Relaxed surfaces of NbTaB4 (P6/mmm)

Miller indices refer to the conventional cell with roughly a = 3.1 Å, c = 6.6 Å. A slab's termination, or an adsorbate's site, needn't be the most stable one. Unless it was free, the lattice is the bulk crystal's, which may come from another functional.

A (10-12) slab (20 B, 5 Nb and 5 Ta atoms), relaxed in r2SCAN:
30
Lattice="3.0947 0 0 0 8.5326 0 0 0 23.9539" pbc="T T F"
B 1.547 3.4 7.495
B 0 7.704 7.507
B 0 2.787 7.818
Ta 1.547 0.97 7.912
Nb 0 5.238 7.9
B 1.547 7.082 7.872
B 0 1.681 9.54
B 1.547 5.962 9.534
Nb 1.547 3.52 9.907
Ta 0 7.782 9.911
B 1.547 1.089 10.22
B 0 5.371 10.228
B 0 4.222 11.629
B 1.547 8.474 11.625
Nb 0 1.798 11.977
Ta 1.547 6.064 11.977
B 1.547 3.655 12.329
B 0 7.906 12.325
B 1.547 2.507 13.734
B 0 6.757 13.725
Nb 1.547 0.076 14.047
Ta 0 4.346 14.043
B 0 1.915 14.414
B 1.547 6.166 14.42
Ta 1.547 2.625 16.041
B 0 0.809 16.136
B 1.547 5.047 16.082
Nb 0 6.891 16.053
B 0 4.425 16.447
B 1.547 0.196 16.459

A (10-13) slab (56 B, 14 Nb and 14 Ta atoms), relaxed in r2SCAN:
84
Lattice="3.0947 0 0 0 20.8537 0 0 0 26.8449" pbc="T T F"
Nb 0 0.305 7.628
B 1.547 2.033 7.576
B 0 2.644 7.641
B 1.547 13.049 7.807
B 0 12.324 8.173
Ta 1.547 4.289 8.424
B 1.547 6.723 8.49
Ta 0 14.683 8.455
B 0 17.128 8.463
B 1.547 16.491 8.589
B 0 6.055 8.659
B 0 10.861 9.211
Nb 1.547 18.814 9.202
B 1.547 0.422 9.327
Nb 0 8.389 9.252
B 1.547 10.172 9.739
B 0 20.582 9.867
Ta 0 2.166 10.042
Ta 1.547 12.577 10.079
B 0 4.61 10.162
B 1.547 15.012 10.195
B 1.547 3.902 10.695
B 0 14.303 10.738
Nb 1.547 6.349 10.881
Nb 0 16.733 10.895
B 1.547 8.794 10.986
B 0 19.169 10.997
B 0 8.079 11.566
B 1.547 18.476 11.561
Ta 1.547 0.051 11.713
Ta 0 10.48 11.73
B 1.547 2.486 11.823
B 0 12.905 11.874
B 0 1.793 12.402
B 1.547 12.203 12.434
Nb 0 4.231 12.561
Nb 1.547 14.635 12.59
B 0 6.68 12.703
B 1.547 17.094 12.714
B 1.547 5.991 13.282
B 0 16.403 13.296
Ta 1.547 8.407 13.422
Ta 0 18.834 13.422
B 0 0.411 13.549
B 1.547 10.823 13.563
B 0 10.134 14.142
B 1.547 20.574 14.131
Nb 1.547 2.179 14.255
Nb 0 12.583 14.284
B 1.547 4.611 14.411
B 0 15.021 14.442
B 0 3.909 14.971
B 1.547 14.327 15.022
Ta 0 6.334 15.115
Ta 1.547 16.763 15.132
B 0 8.735 15.279
B 1.547 19.192 15.284
B 0 18.499 15.848
B 1.547 8.02 15.859
Nb 0 0.081 15.95
Nb 1.547 10.465 15.964
B 0 2.511 16.107
B 1.547 12.912 16.15
B 1.547 1.802 16.65
B 0 12.204 16.683
Ta 1.547 4.237 16.766
Ta 0 14.648 16.803
B 0 17.086 16.978
B 1.547 6.642 17.106
B 1.547 16.392 17.518
B 0 5.953 17.633
Nb 0 8.425 17.593
Nb 1.547 18.854 17.643
B 0 10.759 18.186
B 1.547 0.323 18.255
Ta 0 2.131 18.39
B 1.547 10.091 18.355
Ta 1.547 12.525 18.421
B 0 20.54 18.382
B 0 4.49 18.672
B 1.547 3.765 19.038
B 0 14.17 19.204
Nb 0 16.509 19.216
B 1.547 14.781 19.268

A (10-13) slab (28 B, 7 Nb and 7 Ta atoms), relaxed in r2SCAN with the first 15 atoms held:
42
Lattice="3.0947 0 0 1.5474 10.4269 0 0 0 26.6917" pbc="T T F"
B 3.095 8.048 11.585
Ta 1.547 0.047 11.716
B 1.547 2.472 11.847
B 3.095 1.783 12.416
Nb 3.095 4.227 12.569
B 3.095 6.67 12.722
B 1.547 5.981 13.291
Ta 1.547 8.407 13.422
B 3.095 0.406 13.554
B 3.095 10.144 14.123
Nb 1.547 2.16 14.276
B 1.547 4.604 14.429
B 3.095 3.915 14.998
Ta 3.095 6.34 15.129
B 3.095 8.766 15.26
Nb 3.095 0.29 7.636
B 1.548 2.017 7.614
B 3.095 2.635 7.652
Ta 1.548 4.275 8.439
B 1.548 6.709 8.485
B 3.095 6.05 8.664
Nb 3.095 8.392 9.209
B 1.548 0.424 9.33
B 1.547 10.149 9.873
Ta 3.095 2.152 10.052
B 3.095 4.591 10.174
B 1.547 3.882 10.712
Nb 1.547 6.314 10.899
B 1.547 8.74 11.006
B 1.547 8.039 15.858
Nb 3.095 0.063 15.958
B 3.095 2.504 16.125
B 1.547 1.795 16.672
Ta 1.547 4.245 16.78
B 1.548 6.659 17.111
B 3.095 5.971 17.64
Nb 3.094 8.452 17.586
B 1.547 0.354 18.203
Ta 3.095 2.147 18.409
B 1.547 10.124 18.359
B 3.094 4.51 18.683
B 1.547 3.781 19.053

A (20-27) slab (56 B, 14 Nb and 14 Ta atoms), relaxed in r2SCAN with the first 36 atoms held:
84
Lattice="3.0947 0 0 1.5474 22.9838 0 0 0 26.952" pbc="T T F"
B 3.095 6.261 11.321
B 1.547 11.808 11.427
Ta 1.547 20.526 11.374
B 1.547 22.935 11.685
B 1.547 5.531 11.837
Nb 1.547 14.233 11.761
Ta 1.547 7.94 12.148
B 1.547 16.659 12.095
B 3.095 22.206 12.201
Nb 1.547 1.647 12.535
B 1.547 10.349 12.459
B 3.095 15.929 12.611
B 1.547 4.073 12.869
Ta 3.095 18.338 12.922
B 3.095 9.62 12.975
B 3.095 20.747 13.233
Nb 3.095 12.046 13.309
B 3.095 3.344 13.385
B 3.095 14.471 13.643
Ta 3.095 5.753 13.696
B 1.547 20.018 13.749
B 3.095 8.162 14.007
Nb 1.547 22.444 14.083
B 1.547 13.742 14.159
B 3.095 1.885 14.417
B 1.547 7.432 14.523
Ta 1.547 16.151 14.47
B 1.547 18.56 14.781
B 1.547 1.156 14.933
Nb 1.547 9.858 14.857
Ta 1.547 3.565 15.244
B 1.547 12.283 15.191
B 3.095 17.831 15.297
B 1.547 5.974 15.555
Nb 3.095 20.256 15.631
B 3.095 11.554 15.707
B 1.547 0.377 7.679
B 1.547 22.602 8.017
Ta 3.095 1.968 8.409
B 3.095 10.757 8.417
B 3.095 4.408 8.646
B 1.547 10.003 8.731
B 1.547 3.738 8.755
B 1.547 21.088 8.995
Ta 1.547 12.34 9.173
B 1.547 14.782 9.41
Nb 1.548 6.008 9.543
B 3.095 14.115 9.535
B 3.095 20.357 9.485
B 1.547 8.475 9.675
Ta 3.095 22.743 9.894
B 3.095 7.748 10.15
B 1.547 2.191 10.169
Nb 3.094 16.391 10.309
B 3.095 18.864 10.449
B 3.095 1.444 10.665
Ta 3.095 10.128 10.653
B 3.095 12.563 10.93
B 1.547 18.135 10.925
Nb 3.095 3.851 11.007
Ta 3.095 13.935 15.986
B 3.095 22.653 15.965
B 3.095 5.262 16.103
Nb 3.095 7.685 16.35
B 3.095 16.346 16.328
B 1.547 21.908 16.443
Ta 3.095 1.328 16.751
B 1.547 15.611 16.831
B 3.095 3.731 17.099
B 3.095 9.964 17.091
Nb 1.547 18.042 17.122
B 1.547 9.3 17.219
Ta 1.547 11.719 17.447
B 1.547 2.982 17.593
Nb 1.547 5.293 17.834
B 1.547 20.309 17.904
B 3.095 19.652 17.993
Ta 3.095 22.066 18.206
B 3.095 13.308 18.337
B 1.547 13.945 18.345
Nb 3.095 15.648 18.527
B 3.095 0.658 19.11
B 1.547 1.266 19.205
Nb 3.095 3.002 19.298

A (0001) slab (8 B, 2 Nb and 2 Ta atoms), relaxed in r2SCAN with the first 6 atoms held:
12
Lattice="3.0947 0 0 -1.5474 2.6801 0 0 0 26.5036" pbc="T T F"
Ta 0 0 10.769
B 1.547 0.893 12.415
B 0 1.787 12.415
Nb 0 0 14.089
B 1.547 0.893 15.763
B 0 1.787 15.763
Nb 0 0 7.611
B 1.547 0.893 9.103
B 0 1.787 9.103
Ta 0 0 17.368
B 1.547 0.893 19.017
B 0 1.787 19.017
